Relaxed structures from a DFT study of the reaction SiHCl3(g) → SiCl3* + H* (dissociative adsorption) at the two atoms of one dimer (bare Ge and bare Ge) on otherwise H-covered Ge(001)-2×1

They can include metastable forms and reference structures, such as a clean host or a free molecule. Learned potentials proposed many of the starting structures, and made any amorphous part.

A slab (Cl3Ge112H47Si), relaxed in r2SCAN+rVV10 with the first 64 atoms held:
163
Lattice="16.001 0 0 0 16.001 0 0 0 27.5" pbc="T T F"
H 2 0.829 6
H 6 0.829 6
H 10.001 0.829 6
H 14.001 0.829 6
H 2 3.171 6
H 6 3.171 6
H 10.001 3.171 6
H 14.001 3.171 6
H 2 4.829 6
H 6 4.829 6
H 10.001 4.829 6
H 14.001 4.829 6
H 2 7.171 6
H 6 7.171 6
H 10.001 7.171 6
H 14.001 7.171 6
H 2 8.83 6
H 6 8.83 6
H 10.001 8.83 6
H 14.001 8.83 6
H 2 11.172 6
H 6 11.172 6
H 10.001 11.172 6
H 14.001 11.172 6
H 2 12.83 6
H 6 12.83 6
H 10.001 12.83 6
H 14.001 12.83 6
H 2 15.172 6
H 6 15.172 6
H 10.001 15.172 6
H 14.001 15.172 6
Ge 2 2 7
Ge 6 2 7
Ge 10.001 2 7
Ge 14.001 2 7
Ge 2 6 7
Ge 6 6 7
Ge 10.001 6 7
Ge 14.001 6 7
Ge 2 10.001 7
Ge 6 10.001 7
Ge 10.001 10.001 7
Ge 14.001 10.001 7
Ge 2 14.001 7
Ge 6 14.001 7
Ge 10.001 14.001 7
Ge 14.001 14.001 7
Ge 0 2 8.414
Ge 4 2 8.414
Ge 8.001 2 8.414
Ge 12.001 2 8.414
Ge 0 6 8.414
Ge 4 6 8.414
Ge 8.001 6 8.414
Ge 12.001 6 8.414
Ge 0 10.001 8.414
Ge 4 10.001 8.414
Ge 8.001 10.001 8.414
Ge 12.001 10.001 8.414
Ge 0 14.001 8.414
Ge 4 14.001 8.414
Ge 8.001 14.001 8.414
Ge 12.001 14.001 8.414
Ge 4.034 0 9.824
Ge 7.971 0 9.823
Ge 12.036 0 9.821
Ge 15.973 0 9.82
Ge 4.029 4 9.822
Ge 7.965 4.001 9.824
Ge 12.03 4.001 9.823
Ge 15.965 4.001 9.823
Ge 4.029 8 9.823
Ge 7.972 8.001 9.823
Ge 12.041 8 9.822
Ge 15.969 8.001 9.821
Ge 4.028 12.001 9.822
Ge 7.965 12 9.824
Ge 12.03 12 9.823
Ge 15.965 12 9.823
Ge 2.002 0 11.149
Ge 10.004 0 11.146
Ge 1.998 4 11.147
Ge 10.006 8 11.145
Ge 1.998 12.001 11.147
Ge 9.995 3.997 11.15
Ge 1.999 8.001 11.15
Ge 9.995 12.004 11.151
Ge 6.004 0 11.324
Ge 14.006 0 11.315
Ge 5.997 3.998 11.322
Ge 13.997 4.004 11.322
Ge 6.002 8 11.318
Ge 14.008 8 11.324
Ge 5.996 12.004 11.322
Ge 13.997 11.997 11.321
Ge 2.001 2.001 12.512
Ge 10.008 1.997 12.512
Ge 1.999 5.998 12.511
Ge 10.041 6.006 12.518
Ge 1.999 10.003 12.511
Ge 10.041 9.994 12.519
Ge 2.001 14 12.512
Ge 10.008 14.004 12.512
Ge 6.003 2.001 12.79
Ge 14.004 1.998 12.774
Ge 5.985 6.004 12.783
Ge 13.982 6 12.786
Ge 5.985 9.997 12.782
Ge 13.982 10.001 12.785
Ge 6.003 14 12.79
Ge 14.004 14.002 12.774
Ge 0.117 2 14.068
Ge 3.881 2 14.075
Ge 8.128 1.999 14.073
Ge 11.893 2.005 14.067
Ge 0.104 5.996 14.055
Ge 3.872 6.003 14.086
Ge 8.106 5.962 14.075
Ge 11.892 6.1 14.121
Ge 11.893 9.901 14.122
Ge 0.104 10.005 14.055
Ge 3.872 9.998 14.086
Ge 8.106 10.039 14.075
Ge 0.117 14.001 14.068
Ge 3.881 14.001 14.074
Ge 8.128 14.002 14.073
Ge 11.893 13.996 14.068
Ge 9.108 8 14.977
Ge 0.749 0 15.33
Ge 3.245 0 15.334
Ge 8.767 0 15.335
Ge 11.263 0 15.328
Ge 0.743 4.004 15.328
Ge 3.238 3.998 15.337
Ge 8.81 3.985 15.336
Ge 11.303 4.031 15.308
Ge 0.716 8.001 15.309
Ge 3.201 8.001 15.333
Ge 0.743 11.997 15.328
Ge 3.238 12.004 15.337
Ge 8.81 12.016 15.336
Ge 11.303 11.97 15.308
Ge 11.507 8.001 15.735
H 0.214 -0.001 16.772
H 3.78 0.001 16.777
H 8.231 0 16.778
H 11.796 0.001 16.772
H 0.206 4.003 16.77
H 3.771 3.996 16.782
H 8.257 4.003 16.771
H 11.801 3.992 16.764
H 0.185 8 16.753
H 3.672 8.002 16.792
H 0.206 11.997 16.77
H 3.77 12.007 16.782
H 8.256 11.996 16.771
H 11.801 12.01 16.764
H 8.368 7.998 17.109
Cl 6.079 6.33 17.52
Cl 6.082 9.669 17.522
Si 7.143 7.999 17.952
Cl 7.699 7.997 19.896

A slab (Cl3Ge112H47Si), relaxed in r2SCAN+rVV10 with the first 64 atoms held:
163
Lattice="16.001 0 0 0 16.001 0 0 0 27.5" pbc="T T F"
H 2 0.829 6
H 6 0.829 6
H 10.001 0.829 6
H 14.001 0.829 6
H 2 3.171 6
H 6 3.171 6
H 10.001 3.171 6
H 14.001 3.171 6
H 2 4.829 6
H 6 4.829 6
H 10.001 4.829 6
H 14.001 4.829 6
H 2 7.171 6
H 6 7.171 6
H 10.001 7.171 6
H 14.001 7.171 6
H 2 8.83 6
H 6 8.83 6
H 10.001 8.83 6
H 14.001 8.83 6
H 2 11.172 6
H 6 11.172 6
H 10.001 11.172 6
H 14.001 11.172 6
H 2 12.83 6
H 6 12.83 6
H 10.001 12.83 6
H 14.001 12.83 6
H 2 15.172 6
H 6 15.172 6
H 10.001 15.172 6
H 14.001 15.172 6
Ge 2 2 7
Ge 6 2 7
Ge 10.001 2 7
Ge 14.001 2 7
Ge 2 6 7
Ge 6 6 7
Ge 10.001 6 7
Ge 14.001 6 7
Ge 2 10.001 7
Ge 6 10.001 7
Ge 10.001 10.001 7
Ge 14.001 10.001 7
Ge 2 14.001 7
Ge 6 14.001 7
Ge 10.001 14.001 7
Ge 14.001 14.001 7
Ge 0 2 8.414
Ge 4 2 8.414
Ge 8.001 2 8.414
Ge 12.001 2 8.414
Ge 0 6 8.414
Ge 4 6 8.414
Ge 8.001 6 8.414
Ge 12.001 6 8.414
Ge 0 10.001 8.414
Ge 4 10.001 8.414
Ge 8.001 10.001 8.414
Ge 12.001 10.001 8.414
Ge 0 14.001 8.414
Ge 4 14.001 8.414
Ge 8.001 14.001 8.414
Ge 12.001 14.001 8.414
Ge 4.033 0 9.823
Ge 7.971 0 9.823
Ge 12.036 -0.001 9.82
Ge 15.972 0 9.82
Ge 4.028 4 9.822
Ge 7.967 4.001 9.824
Ge 12.032 4.002 9.825
Ge 15.965 4.002 9.825
Ge 4.029 8 9.822
Ge 7.973 8 9.822
Ge 12.041 8 9.823
Ge 15.967 8 9.822
Ge 4.027 12.001 9.82
Ge 7.967 12.001 9.822
Ge 12.032 12 9.823
Ge 15.963 12 9.823
Ge 2.001 0.001 11.149
Ge 1.999 8 11.15
Ge 10.006 7.997 11.147
Ge 1.996 12.003 11.146
Ge 9.997 12.004 11.149
Ge 10.006 15.998 11.145
Ge 1.998 4.003 11.151
Ge 9.996 3.997 11.152
Ge 6.003 -0.001 11.321
Ge 14.005 -0.001 11.316
Ge 5.997 3.996 11.319
Ge 13.997 4.008 11.329
Ge 6.002 7.997 11.314
Ge 14.007 8 11.328
Ge 5.996 12.007 11.315
Ge 13.997 11.994 11.327
Ge 2.001 2.001 12.511
Ge 10.011 1.994 12.507
Ge 2.001 6.002 12.517
Ge 10.041 6.005 12.525
Ge 1.995 10.003 12.508
Ge 10.044 9.995 12.514
Ge 2 14.002 12.511
Ge 10.006 14.002 12.513
Ge 6.002 1.999 12.785
Ge 14.003 1.998 12.776
Ge 5.986 6.001 12.78
Ge 13.982 6.006 12.799
Ge 5.984 9.999 12.766
Ge 13.982 9.998 12.795
Ge 6.002 14.001 12.786
Ge 14.002 14.001 12.778
Ge 0.117 2.001 14.069
Ge 3.882 2.001 14.072
Ge 8.129 1.993 14.061
Ge 11.893 2.004 14.069
Ge 0.111 6.003 14.066
Ge 3.878 6.005 14.089
Ge 8.102 5.955 14.078
Ge 11.886 6.102 14.136
Ge 11.886 9.898 14.128
Ge 0.11 10.003 14.063
Ge 3.875 10.004 14.069
Ge 8.102 10.039 14.055
Ge 0.117 14.002 14.07
Ge 3.882 14.002 14.072
Ge 8.124 13.999 14.073
Ge 11.89 13.993 14.071
Ge 9.09 8.002 14.976
Ge 0.751 0.001 15.33
Ge 3.247 0.001 15.333
Ge 8.763 -0.001 15.332
Ge 11.26 -0.001 15.329
Ge 0.745 4.004 15.329
Ge 3.24 3.997 15.336
Ge 8.806 3.97 15.332
Ge 11.297 4.027 15.314
Ge 0.741 8.005 15.326
Ge 3.233 8.012 15.336
Ge 0.749 11.999 15.329
Ge 3.244 12.004 15.332
Ge 8.797 12.008 15.333
Ge 11.292 11.968 15.312
Ge 11.485 8.005 15.749
H 0.217 0.001 16.773
H 3.783 0.001 16.775
H 8.225 0.004 16.773
H 11.79 0 16.773
H 0.213 3.999 16.772
H 3.767 3.986 16.782
H 8.246 3.96 16.763
H 11.79 3.985 16.772
H 0.21 8.006 16.769
H 3.751 8.041 16.784
H 0.216 11.999 16.772
H 3.784 11.998 16.773
H 8.231 11.971 16.764
H 11.788 12.008 16.77
H 7.909 8.191 16.93
Cl 6.054 6.07 17.479
Si 7.503 7.349 18.088
Cl 9.122 6.326 18.736
Cl 6.793 8.569 19.537
